Relaxed surfaces of Ti8CO4 (P-4m2)

Miller indices refer to the conventional cell with roughly a = 4.2 Å, c = 8.5 Å. A slab's termination, or an adsorbate's site, needn't be the most stable one. Unless it was free, the lattice is the bulk crystal's, which may come from another functional.

A (100) slab with Cl added as an adsorbate (4 C, 1 Cl, 16 O and 32 Ti atoms), relaxed in RPBE with the first 26 atoms held:
53
Lattice="-8.5617 0 0 -4.2808 -8.4937 0 0 0 21.1212" pbc="T T F"
O -6.421 -4.221 5.931
O -2.14 -4.221 5.931
O -8.562 -2.081 5.905
O -4.281 -2.081 5.905
O -10.702 -8.426 5.953
O -6.421 -8.426 5.953
Ti -10.702 -6.259 6.245
Ti -6.421 -6.259 6.245
Ti -6.421 -2.158 6.24
Ti -2.14 -2.158 6.24
Ti -8.562 -0.01 6.243
Ti -4.281 -0.01 6.243
Ti -8.562 -4.152 6.301
Ti -4.281 -4.152 6.301
Ti -10.702 -8.455 8.24
Ti -6.421 -8.455 8.24
O -10.702 -6.359 8.24
Ti -8.562 -6.389 8.24
O -6.421 -6.359 8.24
Ti -4.281 -6.389 8.24
Ti -10.702 -4.253 8.24
Ti -6.421 -4.253 8.24
Ti -8.562 -2.104 8.24
Ti -4.281 -2.104 8.24
C -4.281 0 8.24
C 0 0 8.24
O -10.696 -4.295 10.314
O -6.427 -4.295 10.314
Ti -4.281 -4.245 10.342
Ti -8.562 -8.458 10.382
Ti -4.281 -8.489 10.385
Ti -10.728 -6.374 10.448
Ti -6.395 -6.374 10.448
Ti -8.562 -4.315 10.427
Ti -6.405 -2.224 10.387
Ti -2.157 -2.224 10.387
O -8.562 -2.149 10.362
O -4.281 -2.104 10.37
O -6.421 -0.073 10.365
O -2.141 -0.073 10.365
Ti -10.697 -8.428 12.394
Ti -6.425 -8.428 12.394
Ti -8.562 -6.479 12.449
Ti -6.331 -4.355 12.351
Ti -2.231 -4.355 12.351
Ti -8.562 -2.178 12.404
Ti -4.281 -2.135 12.433
Ti -4.281 -6.534 12.529
O -10.701 -6.392 12.704
O -6.424 -6.392 12.704
C -8.561 -0.113 12.688
C -4.281 -0.076 12.685
Cl -4.281 -4.225 14.111

A (100) slab with Cl added as an adsorbate (4 C, 1 Cl, 16 O and 32 Ti atoms), relaxed in RPBE with the first 26 atoms held:
53
Lattice="-8.5617 0 0 -4.2808 -8.4937 0 0 0 21.1212" pbc="T T F"
O -6.421 -4.221 5.931
O -2.14 -4.221 5.931
O -8.562 -2.081 5.905
O -4.281 -2.081 5.905
O -10.702 -8.426 5.953
O -6.421 -8.426 5.953
Ti -10.702 -6.259 6.245
Ti -6.421 -6.259 6.245
Ti -6.421 -2.158 6.24
Ti -2.14 -2.158 6.24
Ti -8.562 -0.01 6.243
Ti -4.281 -0.01 6.243
Ti -8.562 -4.152 6.301
Ti -4.281 -4.152 6.301
Ti -10.702 -8.455 8.24
Ti -6.421 -8.455 8.24
O -10.702 -6.359 8.24
Ti -8.562 -6.389 8.24
O -6.421 -6.359 8.24
Ti -4.281 -6.389 8.24
Ti -10.702 -4.253 8.24
Ti -6.421 -4.253 8.24
Ti -8.562 -2.104 8.24
Ti -4.281 -2.104 8.24
C -4.281 0 8.24
C 0 0 8.24
O -10.702 -4.317 10.317
O -6.421 -4.276 10.307
Ti -8.556 -8.482 10.382
Ti -4.287 -8.481 10.382
Ti -10.702 -6.397 10.411
Ti -6.421 -6.348 10.433
Ti -8.574 -4.267 10.403
Ti -4.269 -4.267 10.403
Ti -6.421 -2.225 10.377
Ti -2.14 -2.242 10.374
O -8.567 -2.12 10.383
O -4.276 -2.12 10.383
O -6.421 -0.097 10.379
O -2.141 -0.072 10.351
Ti -6.422 -4.329 12.346
Ti -10.702 -8.433 12.404
Ti -6.421 -8.377 12.368
Ti -8.558 -6.496 12.425
Ti -4.284 -6.496 12.425
Ti -10.703 -4.381 12.372
Ti -8.674 -2.138 12.448
Ti -4.168 -2.138 12.448
O -10.702 -6.394 12.674
O -6.421 -6.323 12.711
C -8.566 -0.077 12.669
C -4.277 -0.077 12.669
Cl -2.137 -2.678 14.16

A (100) slab with Cl added as an adsorbate (4 C, 1 Cl, 16 O and 32 Ti atoms), relaxed in RPBE with the first 26 atoms held:
53
Lattice="-8.5617 0 0 -4.2808 -8.4937 0 0 0 21.1212" pbc="T T F"
O -6.421 -4.221 5.931
O -2.14 -4.221 5.931
O -8.562 -2.081 5.905
O -4.281 -2.081 5.905
O -10.702 -8.426 5.953
O -6.421 -8.426 5.953
Ti -10.702 -6.259 6.245
Ti -6.421 -6.259 6.245
Ti -6.421 -2.158 6.24
Ti -2.14 -2.158 6.24
Ti -8.562 -0.01 6.243
Ti -4.281 -0.01 6.243
Ti -8.562 -4.152 6.301
Ti -4.281 -4.152 6.301
Ti -10.702 -8.455 8.24
Ti -6.421 -8.455 8.24
O -10.702 -6.359 8.24
Ti -8.562 -6.389 8.24
O -6.421 -6.359 8.24
Ti -4.281 -6.389 8.24
Ti -10.702 -4.253 8.24
Ti -6.421 -4.253 8.24
Ti -8.562 -2.104 8.24
Ti -4.281 -2.104 8.24
C -4.281 0 8.24
C 0 0 8.24
O -10.712 -4.314 10.333
O -6.433 -4.28 10.292
Ti -8.555 -8.489 10.382
Ti -4.28 -8.472 10.38
Ti -10.696 -6.385 10.421
Ti -6.424 -6.365 10.434
Ti -8.572 -4.258 10.403
Ti -4.281 -4.301 10.411
Ti -6.419 -2.214 10.362
Ti -2.121 -2.247 10.414
O -8.552 -2.113 10.392
O -4.268 -2.14 10.35
O -6.424 -0.081 10.361
O -2.138 -0.089 10.355
Ti -6.397 -4.371 12.319
Ti -10.693 -8.429 12.39
Ti -6.411 -8.389 12.368
Ti -8.559 -6.526 12.405
Ti -4.258 -6.493 12.448
Ti -10.631 -4.334 12.403
Ti -4.315 -2.154 12.383
Ti -8.605 -2.132 12.475
O -10.68 -6.379 12.676
O -6.419 -6.347 12.719
C -8.554 -0.069 12.671
C -4.271 -0.104 12.682
Cl -9.706 -3.262 14.419

A (100) slab with Cl added as an adsorbate (4 C, 1 Cl, 16 O and 32 Ti atoms), relaxed in RPBE with the first 26 atoms held:
53
Lattice="-8.5617 0 0 -4.2808 -8.4937 0 0 0 21.1212" pbc="T T F"
O -10.702 -6.354 5.934
O -6.421 -6.354 5.934
C -8.562 -0.059 5.94
C -4.281 -0.059 5.94
Ti -10.702 -8.391 6.217
Ti -6.421 -8.391 6.217
Ti -8.562 -6.464 6.188
Ti -4.281 -6.464 6.188
Ti -10.702 -4.322 6.233
Ti -6.421 -4.322 6.233
Ti -8.562 -2.116 6.182
Ti -4.281 -2.116 6.182
Ti -10.702 -6.317 8.24
Ti -6.421 -6.317 8.24
Ti -8.562 -4.241 8.24
O -6.421 -4.247 8.24
Ti -4.281 -4.241 8.24
O -2.14 -4.247 8.24
Ti -6.421 -2.177 8.24
Ti -2.14 -2.177 8.24
O -8.562 -2.134 8.24
O -4.281 -2.134 8.24
Ti -8.562 -0.038 8.24
O -6.421 0 8.24
Ti -4.281 -0.038 8.24
O -2.14 0 8.24
C -8.564 -8.482 10.346
C -4.279 -8.482 10.346
O -10.702 -6.339 10.35
O -6.421 -6.345 10.289
Ti -10.702 -8.44 10.373
Ti -6.421 -8.446 10.384
Ti -8.574 -6.347 10.431
Ti -4.268 -6.347 10.431
Ti -6.421 -4.228 10.399
Ti -2.14 -4.233 10.405
Ti -8.563 -2.11 10.39
Ti -4.279 -2.11 10.39
Ti -6.421 -6.252 12.31
Ti -8.563 -4.132 12.301
Ti -4.279 -4.132 12.301
Ti -8.553 -0.014 12.345
Ti -4.29 -0.014 12.345
Ti -6.421 -2.147 12.378
Ti -2.14 -2.133 12.374
Ti -10.702 -6.257 12.519
O -2.14 -4.162 12.63
O -6.421 -0.002 12.573
O -6.421 -8.391 12.66
O -6.421 -4.224 12.696
O -8.561 -2.072 12.697
O -4.281 -2.072 12.697
Cl -10.702 -6.373 14.879

A (001) slab (1 C, 4 O and 8 Ti atoms), relaxed in RPBE with the first 7 atoms held:
13
Lattice="4.2808 0 0 0 4.2808 0 0 0 21.1296" pbc="T T F"
Ti 2.14 2.14 9.426
Ti 0 0 9.498
O 2.14 0 9.468
C 0 0 11.603
Ti 2.14 0 11.564
Ti 0 2.14 11.641
O 2.14 2.14 11.603
O 2.14 2.14 7.168
Ti 2.14 0 7.487
Ti 0 2.14 7.521
Ti 0 0 13.628
Ti 2.14 2.14 13.619
O 0 2.14 13.908

A (001) slab (1 C, 4 O and 8 Ti atoms), relaxed in RPBE with the first 6 atoms held:
13
Lattice="4.2808 0 0 0 4.2808 0 0 0 21.1296" pbc="T T F"
O 2.14 2.14 5.918
Ti 2.14 0 6.237
Ti 0 2.14 6.271
Ti 0 0 8.248
O 2.14 0 8.218
Ti 2.14 2.14 8.176
C 0 0 10.344
O 2.14 2.14 10.299
Ti 2.14 0 10.384
Ti 0 2.14 10.486
Ti 0 0 12.397
Ti 2.14 2.14 12.376
O 0 2.14 12.7

A (001) slab with H added as an adsorbate (2 C, 1 H, 8 O and 16 Ti atoms), relaxed in RPBE with the first 14 atoms held:
27
Lattice="4.2808 4.2808 0 -4.2808 4.2808 0 0 0 21.1296" pbc="T T F"
O 0 2.14 5.972
O 0 6.421 5.972
Ti 0 0 6.252
Ti -2.14 2.14 6.261
Ti 2.14 2.14 6.261
Ti 0 4.281 6.252
Ti 0 2.14 8.238
Ti 0 6.421 8.238
C 0 0 8.277
O -2.14 2.14 8.277
O 2.14 2.14 8.277
Ti -2.14 4.281 8.315
C 0 4.281 8.277
Ti 2.14 4.281 8.315
Ti 0 0 10.422
O -2.138 4.281 10.369
Ti 0 4.281 10.413
O 2.138 4.281 10.369
Ti -2.14 2.14 10.515
Ti 2.14 2.14 10.515
Ti 0 2.118 12.377
Ti -2.099 4.281 12.385
Ti 2.099 4.281 12.385
Ti 0 6.444 12.377
H 0 0 12.528
O -2.14 2.14 12.739
O 2.14 2.14 12.739

A (001) slab with H added as an adsorbate (2 C, 1 H, 8 O and 16 Ti atoms), relaxed in RPBE with the first 12 atoms held:
27
Lattice="4.2808 4.2808 0 -4.2808 4.2808 0 0 0 21.1296" pbc="T T F"
O -2.14 2.14 5.918
O 2.14 2.14 5.918
Ti -2.14 4.281 6.237
Ti 2.14 4.281 6.237
Ti 0 2.14 6.271
Ti 0 6.421 6.271
Ti 0 0 8.248
Ti -2.14 2.14 8.176
Ti 2.14 2.14 8.176
O -2.14 4.281 8.218
Ti 0 4.281 8.248
O 2.14 4.281 8.218
O -2.14 2.146 10.305
C 0.005 4.281 10.349
C 4.276 4.281 10.349
O -2.14 6.415 10.305
Ti -2.14 4.281 10.396
Ti 2.141 4.281 10.368
Ti 0 2.141 10.464
Ti 0 6.421 10.464
Ti -2.14 2.18 12.372
H -2.14 4.281 12.447
Ti 0.04 4.281 12.393
Ti 4.242 4.281 12.392
Ti -2.14 6.381 12.372
O 0 2.141 12.685
O 0 6.421 12.685

A (001) slab with H added as an adsorbate (2 C, 1 H, 8 O and 16 Ti atoms), relaxed in RPBE with the first 12 atoms held:
27
Lattice="4.2808 4.2808 0 -4.2808 4.2808 0 0 0 21.1296" pbc="T T F"
O -2.14 2.14 5.918
O 2.14 2.14 5.918
Ti -2.14 4.281 6.237
Ti 2.14 4.281 6.237
Ti 0 2.14 6.271
Ti 0 6.421 6.271
Ti 0 0 8.248
Ti -2.14 2.14 8.176
Ti 2.14 2.14 8.176
O -2.14 4.281 8.218
Ti 0 4.281 8.248
O 2.14 4.281 8.218
O -2.14 2.164 10.31
Ti 2.14 4.298 10.332
O -2.14 6.414 10.294
Ti -2.14 4.296 10.395
C 0.018 4.288 10.36
C 4.262 4.288 10.36
Ti -0.004 2.152 10.486
Ti 0.004 6.433 10.486
Ti -2.14 2.229 12.414
Ti 0.197 4.297 12.422
Ti 4.084 4.297 12.422
Ti -2.14 6.26 12.359
O 0.041 2.159 12.674
O -0.041 6.44 12.674
H 2.14 4.715 13.234

A (001) slab with Cl added as an adsorbate (2 C, 1 Cl, 8 O and 16 Ti atoms), relaxed in RPBE with the first 12 atoms held:
27
Lattice="4.2808 4.2808 0 -4.2808 4.2808 0 0 0 21.1296" pbc="T T F"
O -2.14 2.14 5.918
O 2.14 2.14 5.918
Ti -2.14 4.281 6.237
Ti 2.14 4.281 6.237
Ti 0 2.14 6.271
Ti 0 6.421 6.271
Ti 0 0 8.248
Ti -2.14 2.14 8.176
Ti 2.14 2.14 8.176
O -2.14 4.281 8.218
Ti 0 4.281 8.248
O 2.14 4.281 8.218
O 2.14 2.147 10.309
Ti -2.14 4.281 10.346
O 2.14 6.415 10.309
C -4.279 4.281 10.353
C -0.002 4.281 10.353
Ti 2.14 4.281 10.372
Ti 0 2.14 10.479
Ti 0 6.421 10.479
Ti 2.14 2.211 12.387
Ti -4.27 4.281 12.403
Ti -0.011 4.281 12.403
Ti 2.14 6.351 12.387
O 0 2.14 12.66
O 0 6.421 12.66
Cl 2.14 4.281 14.15

A (001) slab with Cl added as an adsorbate (2 C, 1 Cl, 8 O and 16 Ti atoms), relaxed in RPBE with the first 14 atoms held:
27
Lattice="4.2808 4.2808 0 -4.2808 4.2808 0 0 0 21.1296" pbc="T T F"
O 0 2.14 5.972
O 0 6.421 5.972
Ti 0 0 6.252
Ti -2.14 2.14 6.261
Ti 2.14 2.14 6.261
Ti 0 4.281 6.252
Ti 0 2.14 8.238
Ti 0 6.421 8.238
C 0 0 8.277
O -2.14 2.14 8.277
O 2.14 2.14 8.277
Ti -2.14 4.281 8.315
C 0 4.281 8.277
Ti 2.14 4.281 8.315
Ti 0 0 10.398
O -2.139 4.281 10.38
Ti 0 4.281 10.421
O 2.139 4.281 10.38
Ti -2.14 2.14 10.548
Ti 2.14 2.14 10.548
Ti 0 2.138 12.411
Ti -2.181 4.281 12.406
Ti 2.181 4.281 12.406
Ti 0 6.424 12.412
O -2.14 2.14 12.73
O 2.14 2.14 12.73
Cl 0 8.559 14.181

A (001) slab with Cl added as an adsorbate (2 C, 1 Cl, 8 O and 16 Ti atoms), relaxed in RPBE with the first 12 atoms held:
27
Lattice="4.2808 4.2808 0 -4.2808 4.2808 0 0 0 21.1296" pbc="T T F"
O -2.14 2.14 5.918
O 2.14 2.14 5.918
Ti -2.14 4.281 6.237
Ti 2.14 4.281 6.237
Ti 0 2.14 6.271
Ti 0 6.421 6.271
Ti 0 0 8.248
Ti -2.14 2.14 8.176
Ti 2.14 2.14 8.176
O -2.14 4.281 8.218
Ti 0 4.281 8.248
O 2.14 4.281 8.218
C 0 0 10.347
O 2.138 2.14 10.309
C 0 4.281 10.347
O 2.139 6.421 10.269
Ti -2.141 4.307 10.404
Ti 2.14 4.255 10.404
Ti -0.004 2.14 10.46
Ti 0.001 6.421 10.46
Ti 2.138 6.421 12.312
Ti 0 0 12.394
Ti 0 4.281 12.394
Ti 2.14 2.14 12.549
O -0.085 2.14 12.63
O 0.082 6.421 12.629
Cl 2.139 2.14 14.874

A (001) slab with N added as an adsorbate (2 C, 1 N, 8 O and 16 Ti atoms), relaxed in RPBE with the first 12 atoms held:
27
Lattice="4.2808 4.2808 0 -4.2808 4.2808 0 0 0 21.1296" pbc="T T F"
O -2.14 2.14 5.918
O 2.14 2.14 5.918
Ti -2.14 4.281 6.237
Ti 2.14 4.281 6.237
Ti 0 2.14 6.271
Ti 0 6.421 6.271
Ti 0 0 8.248
Ti -2.14 2.14 8.176
Ti 2.14 2.14 8.176
O -2.14 4.281 8.218
Ti 0 4.281 8.248
O 2.14 4.281 8.218
O 2.141 2.149 10.308
Ti -2.14 4.281 10.328
O 2.141 6.413 10.308
Ti 0 2.14 10.435
C -4.278 4.281 10.365
C -0.002 4.281 10.364
Ti 2.141 4.281 10.413
Ti 0 6.421 10.435
Ti 2.141 2.254 12.383
Ti 0.054 4.28 12.418
Ti 4.228 4.281 12.418
Ti 2.141 6.307 12.383
O 0 2.14 12.619
N 2.141 4.28 12.648
O 0 6.421 12.619

A (001) slab with N added as an adsorbate (2 C, 1 N, 8 O and 16 Ti atoms), relaxed in RPBE with the first 14 atoms held:
27
Lattice="4.2808 4.2808 0 -4.2808 4.2808 0 0 0 21.1296" pbc="T T F"
O 0 2.14 5.972
O 0 6.421 5.972
Ti 0 0 6.252
Ti -2.14 2.14 6.261
Ti 2.14 2.14 6.261
Ti 0 4.281 6.252
Ti 0 2.14 8.238
Ti 0 6.421 8.238
C 0 0 8.277
O -2.14 2.14 8.277
O 2.14 2.14 8.277
Ti -2.14 4.281 8.315
C 0 4.281 8.277
Ti 2.14 4.281 8.315
Ti 0.001 0 10.42
O -2.128 4.281 10.383
Ti 0.001 4.281 10.399
O 2.13 4.281 10.383
Ti -2.14 2.141 10.495
Ti 2.141 2.141 10.495
Ti 0 2.061 12.435
Ti -2.242 4.282 12.43
Ti 2.244 4.283 12.43
Ti 0 6.504 12.434
N 0.001 0.001 12.704
O -2.14 2.142 12.703
O 2.14 2.142 12.702

A (100) slab with OH added as an adsorbate (4 C, 1 H, 17 O and 32 Ti atoms), relaxed in RPBE with the first 26 atoms held:
54
Lattice="-8.5617 0 0 -4.2808 -8.4937 0 0 0 21.1212" pbc="T T F"
O -6.421 -4.221 5.931
O -2.14 -4.221 5.931
O -8.562 -2.081 5.905
O -4.281 -2.081 5.905
O -10.702 -8.426 5.953
O -6.421 -8.426 5.953
Ti -10.702 -6.259 6.245
Ti -6.421 -6.259 6.245
Ti -6.421 -2.158 6.24
Ti -2.14 -2.158 6.24
Ti -8.562 -0.01 6.243
Ti -4.281 -0.01 6.243
Ti -8.562 -4.152 6.301
Ti -4.281 -4.152 6.301
Ti -10.702 -8.455 8.24
Ti -6.421 -8.455 8.24
O -10.702 -6.359 8.24
Ti -8.562 -6.389 8.24
O -6.421 -6.359 8.24
Ti -4.281 -6.389 8.24
Ti -10.702 -4.253 8.24
Ti -6.421 -4.253 8.24
Ti -8.562 -2.104 8.24
Ti -4.281 -2.104 8.24
C -4.281 0 8.24
C 0 0 8.24
O -10.686 -4.322 10.35
O -6.404 -4.28 10.292
O -8.581 -2.138 10.346
Ti -8.562 -8.468 10.382
Ti -4.286 -8.484 10.385
Ti -10.707 -6.387 10.413
Ti -6.421 -6.366 10.428
Ti -8.561 -4.299 10.411
Ti -4.266 -4.253 10.401
Ti -2.166 -2.253 10.405
Ti -6.43 -2.212 10.367
O -4.296 -2.108 10.39
O -6.415 -0.082 10.361
O -2.141 -0.09 10.354
Ti -6.452 -4.369 12.321
Ti -10.711 -8.422 12.394
Ti -6.43 -8.385 12.366
Ti -4.283 -6.522 12.391
Ti -2.255 -4.282 12.449
Ti -8.51 -2.152 12.378
Ti -8.591 -6.489 12.453
Ti -4.209 -2.15 12.486
O -10.723 -6.356 12.664
O -6.423 -6.346 12.715
C -8.572 -0.103 12.692
C -4.284 -0.073 12.678
O -3.224 -3.254 13.93
H -2.697 -2.744 14.567

A (100) slab with OH added as an adsorbate (4 C, 1 H, 17 O and 32 Ti atoms), relaxed in RPBE with the first 26 atoms held:
54
Lattice="-8.5617 0 0 -4.2808 -8.4937 0 0 0 21.1212" pbc="T T F"
O -6.421 -4.221 5.931
O -2.14 -4.221 5.931
O -8.562 -2.081 5.905
O -4.281 -2.081 5.905
O -10.702 -8.426 5.953
O -6.421 -8.426 5.953
Ti -10.702 -6.259 6.245
Ti -6.421 -6.259 6.245
Ti -6.421 -2.158 6.24
Ti -2.14 -2.158 6.24
Ti -8.562 -0.01 6.243
Ti -4.281 -0.01 6.243
Ti -8.562 -4.152 6.301
Ti -4.281 -4.152 6.301
Ti -10.702 -8.455 8.24
Ti -6.421 -8.455 8.24
O -10.702 -6.359 8.24
Ti -8.562 -6.389 8.24
O -6.421 -6.359 8.24
Ti -4.281 -6.389 8.24
Ti -10.702 -4.253 8.24
Ti -6.421 -4.253 8.24
Ti -8.562 -2.104 8.24
Ti -4.281 -2.104 8.24
C -4.281 0 8.24
C 0 0 8.24
O -10.702 -4.33 10.31
O -6.421 -4.271 10.323
Ti -2.14 -2.242 10.344
O -2.14 -0.057 10.334
Ti -8.557 -8.482 10.384
Ti -4.285 -8.482 10.384
Ti -10.702 -6.412 10.403
Ti -6.421 -6.333 10.429
Ti -8.577 -4.26 10.401
Ti -4.266 -4.26 10.401
Ti -6.421 -2.227 10.395
O -8.57 -2.116 10.392
O -4.272 -2.116 10.392
O -6.421 -0.106 10.392
Ti -6.421 -8.334 12.339
Ti -10.702 -8.443 12.418
Ti -8.568 -6.487 12.422
Ti -4.275 -6.487 12.422
Ti -10.702 -4.38 12.372
Ti -6.421 -4.3 12.37
Ti -8.793 -2.141 12.459
Ti -4.05 -2.141 12.459
O -10.702 -6.401 12.67
O -6.421 -6.297 12.707
C -8.584 -0.083 12.673
C -4.259 -0.083 12.673
O -2.14 -2.767 13.659
H -2.14 -2.9 14.626

A (001) slab with OH added as an adsorbate (2 C, 1 H, 9 O and 16 Ti atoms), relaxed in RPBE with the first 12 atoms held:
28
Lattice="4.2808 4.2808 0 -4.2808 4.2808 0 0 0 21.1296" pbc="T T F"
O -2.14 2.14 5.918
O 2.14 2.14 5.918
Ti -2.14 4.281 6.237
Ti 2.14 4.281 6.237
Ti 0 2.14 6.271
Ti 0 6.421 6.271
Ti 0 0 8.248
Ti -2.14 2.14 8.176
Ti 2.14 2.14 8.176
O -2.14 4.281 8.218
Ti 0 4.281 8.248
O 2.14 4.281 8.218
O 2.141 2.142 10.312
Ti -2.141 4.281 10.348
O 2.14 6.42 10.312
C -4.277 4.281 10.354
C -0.003 4.281 10.354
Ti 2.141 4.281 10.353
Ti 0 2.14 10.485
Ti 0 6.421 10.485
Ti 2.141 2.242 12.385
Ti 0.024 4.281 12.406
Ti 4.254 4.281 12.405
Ti 2.141 6.32 12.386
O 0 2.141 12.692
O -0.001 6.421 12.692
O 2.151 4.282 13.634
H 2.155 4.282 14.615

A (001) slab with OH added as an adsorbate (2 C, 1 H, 9 O and 16 Ti atoms), relaxed in RPBE with the first 14 atoms held:
28
Lattice="4.2808 4.2808 0 -4.2808 4.2808 0 0 0 21.1296" pbc="T T F"
O 0 2.14 5.972
O 0 6.421 5.972
Ti 0 0 6.252
Ti -2.14 2.14 6.261
Ti 2.14 2.14 6.261
Ti 0 4.281 6.252
Ti 0 2.14 8.238
Ti 0 6.421 8.238
C 0 0 8.277
O -2.14 2.14 8.277
O 2.14 2.14 8.277
Ti -2.14 4.281 8.315
C 0 4.281 8.277
Ti 2.14 4.281 8.315
Ti 0 0 10.38
O -2.137 4.281 10.382
Ti 0 4.281 10.428
O 2.136 4.281 10.382
Ti -2.141 2.14 10.559
Ti 2.14 2.14 10.559
Ti -0.001 2.144 12.421
Ti -2.24 4.281 12.407
Ti 2.238 4.281 12.407
Ti -0.001 6.418 12.421
O 2.14 2.141 12.78
O 2.14 6.421 12.78
O -4.279 4.281 13.616
H -4.278 4.281 14.597

A (001) slab with OH added as an adsorbate (2 C, 1 H, 9 O and 16 Ti atoms), relaxed in RPBE with the first 12 atoms held:
28
Lattice="4.2808 4.2808 0 -4.2808 4.2808 0 0 0 21.1296" pbc="T T F"
O -2.14 2.14 5.918
O 2.14 2.14 5.918
Ti -2.14 4.281 6.237
Ti 2.14 4.281 6.237
Ti 0 2.14 6.271
Ti 0 6.421 6.271
Ti 0 0 8.248
Ti -2.14 2.14 8.176
Ti 2.14 2.14 8.176
O -2.14 4.281 8.218
Ti 0 4.281 8.248
O 2.14 4.281 8.218
O -2.138 2.14 10.267
O 2.14 2.14 10.29
C -4.28 4.28 10.343
C 0.001 4.281 10.343
Ti -2.139 4.306 10.407
Ti 2.142 4.254 10.408
Ti 0.003 2.14 10.481
Ti 0.001 6.42 10.46
Ti -2.137 2.142 12.313
Ti -0.006 4.287 12.39
Ti -0.005 8.554 12.392
Ti 2.128 2.144 12.603
O 0.091 6.42 12.646
O -0.08 2.14 12.681
O -2.029 6.464 14.494
H 1.474 2.191 15.072

A (100) slab (2 C, 8 O and 16 Ti atoms), relaxed in r2SCAN with the first 13 atoms held:
26
Lattice="4.2298 0 0 0 8.3704 0 0 0 21.0447" pbc="T T F"
C 0 8.304 5.934
O 2.115 2.102 5.958
Ti 2.115 0.087 6.209
Ti 0 2.007 6.188
Ti 2.115 4.116 6.226
Ti 0 6.261 6.179
O 2.115 0 8.215
Ti 2.115 2.146 8.215
Ti 0 4.183 8.215
O 2.115 4.185 8.215
Ti 2.115 6.224 8.215
O 0 6.27 8.215
Ti 0 8.343 8.215
C 0 0.014 10.304
Ti 2.115 0.036 10.338
O 2.115 2.118 10.254
Ti 0 6.268 10.343
Ti 0 2.141 10.359
Ti 2.115 4.222 10.361
Ti 0 0.026 12.291
Ti 2.115 2.22 12.267
Ti 0 4.289 12.282
Ti 2.115 6.274 12.322
O 2.115 0.09 12.564
O 2.115 4.233 12.622
O 0 6.348 12.637

A (100) slab (2 C, 8 O and 16 Ti atoms), relaxed in r2SCAN with the first 13 atoms held:
26
Lattice="4.2298 0 0 0 8.3704 0 0 0 21.0447" pbc="T T F"
O 2.115 4.218 5.944
O 0 6.326 5.921
O 2.115 0.064 5.975
Ti 0 0.005 6.237
Ti 2.115 2.203 6.242
Ti 2.115 6.253 6.241
Ti 0 4.271 6.288
C 0 0 8.215
Ti 2.115 0.027 8.215
Ti 0 2.091 8.215
O 2.115 2.1 8.215
Ti 2.115 4.188 8.215
Ti 0 6.279 8.215
Ti 0 0.041 10.345
O 2.115 4.127 10.254
Ti 2.115 6.168 10.341
O 0 6.283 10.315
O 2.115 8.278 10.319
Ti 2.115 2.079 10.384
Ti 0 4.147 10.354
Ti 2.115 0.051 12.336
Ti 2.115 4.077 12.287
Ti 0 6.22 12.345
Ti 0 1.959 12.383
O 2.115 2.08 12.616
C 0 8.265 12.625

A (100) slab with H added as an adsorbate (4 C, 1 H, 16 O and 32 Ti atoms), relaxed in r2SCAN with the first 26 atoms held:
53
Lattice="-8.4596 0 0 -4.2298 -8.3704 0 0 0 21.0447" pbc="T T F"
O -6.345 -4.152 5.944
O -2.115 -4.152 5.944
O -8.46 -2.044 5.921
O -4.23 -2.044 5.921
O -10.575 -8.307 5.975
O -6.345 -8.307 5.975
Ti -8.46 -8.365 6.237
Ti -4.23 -8.365 6.237
Ti -10.575 -6.167 6.242
Ti -6.345 -6.167 6.242
Ti -6.345 -2.118 6.241
Ti -2.115 -2.118 6.241
Ti -8.46 -4.1 6.288
Ti -4.23 -4.1 6.288
Ti -10.575 -8.343 8.215
Ti -6.345 -8.343 8.215
O -10.575 -6.27 8.215
Ti -8.46 -6.279 8.215
O -6.345 -6.27 8.215
Ti -4.23 -6.279 8.215
Ti -6.345 -4.183 8.215
Ti -2.115 -4.183 8.215
Ti -8.46 -2.091 8.215
Ti -4.23 -2.091 8.215
C -4.23 0 8.215
C 0 0 8.215
O -10.56 -4.236 10.25
Ti -8.465 -8.335 10.342
Ti -4.232 -8.322 10.339
O -6.326 -4.269 10.288
Ti -8.444 -4.198 10.324
Ti -6.362 -2.22 10.336
Ti -2.12 -2.2 10.311
O -8.473 -2.069 10.336
O -4.242 -2.089 10.316
O -6.345 -0.096 10.31
O -2.111 -0.099 10.319
Ti -10.578 -6.281 10.379
Ti -6.359 -6.305 10.364
Ti -4.23 -4.228 10.351
Ti -10.583 -8.287 12.31
Ti -6.356 -8.312 12.332
Ti -10.583 -4.283 12.267
Ti -6.452 -4.238 12.337
Ti -4.206 -2.153 12.326
Ti -8.462 -6.415 12.351
Ti -4.247 -6.391 12.372
Ti -8.39 -2.155 12.384
O -10.581 -6.264 12.611
O -6.363 -6.272 12.58
C -8.463 -0.09 12.607
C -4.24 -0.106 12.618
H -7.304 -3.134 13.578

A (100) slab with H added as an adsorbate (4 C, 1 H, 16 O and 32 Ti atoms), relaxed in r2SCAN with the first 26 atoms held:
53
Lattice="-8.4596 0 0 -4.2298 -8.3704 0 0 0 21.0447" pbc="T T F"
O -6.345 -4.152 5.944
O -2.115 -4.152 5.944
O -8.46 -2.044 5.921
O -4.23 -2.044 5.921
O -10.575 -8.307 5.975
O -6.345 -8.307 5.975
Ti -8.46 -8.365 6.237
Ti -4.23 -8.365 6.237
Ti -10.575 -6.167 6.242
Ti -6.345 -6.167 6.242
Ti -6.345 -2.118 6.241
Ti -2.115 -2.118 6.241
Ti -8.46 -4.1 6.288
Ti -4.23 -4.1 6.288
Ti -10.575 -8.343 8.215
Ti -6.345 -8.343 8.215
O -10.575 -6.27 8.215
Ti -8.46 -6.279 8.215
O -6.345 -6.27 8.215
Ti -4.23 -6.279 8.215
Ti -6.345 -4.183 8.215
Ti -2.115 -4.183 8.215
Ti -8.46 -2.091 8.215
Ti -4.23 -2.091 8.215
C -4.23 0 8.215
C 0 0 8.215
Ti -8.464 -8.325 10.34
Ti -4.225 -8.325 10.34
O -6.345 -4.253 10.255
O -10.575 -4.249 10.261
Ti -8.453 -4.23 10.346
Ti -4.236 -4.23 10.346
Ti -6.345 -2.215 10.339
Ti -2.115 -2.207 10.337
O -8.463 -2.088 10.32
O -4.226 -2.088 10.32
O -6.345 -0.107 10.324
O -2.115 -0.1 10.316
Ti -10.575 -6.295 10.387
Ti -6.345 -6.299 10.387
Ti -10.575 -8.322 12.341
Ti -6.345 -8.313 12.33
Ti -10.575 -4.295 12.299
Ti -6.345 -4.291 12.285
H -2.115 -2.185 12.347
Ti -8.461 -6.418 12.394
Ti -4.228 -6.418 12.394
Ti -8.469 -2.164 12.352
Ti -4.221 -2.164 12.352
O -10.575 -6.287 12.62
O -6.345 -6.284 12.619
C -8.461 -0.103 12.626
C -4.228 -0.103 12.626
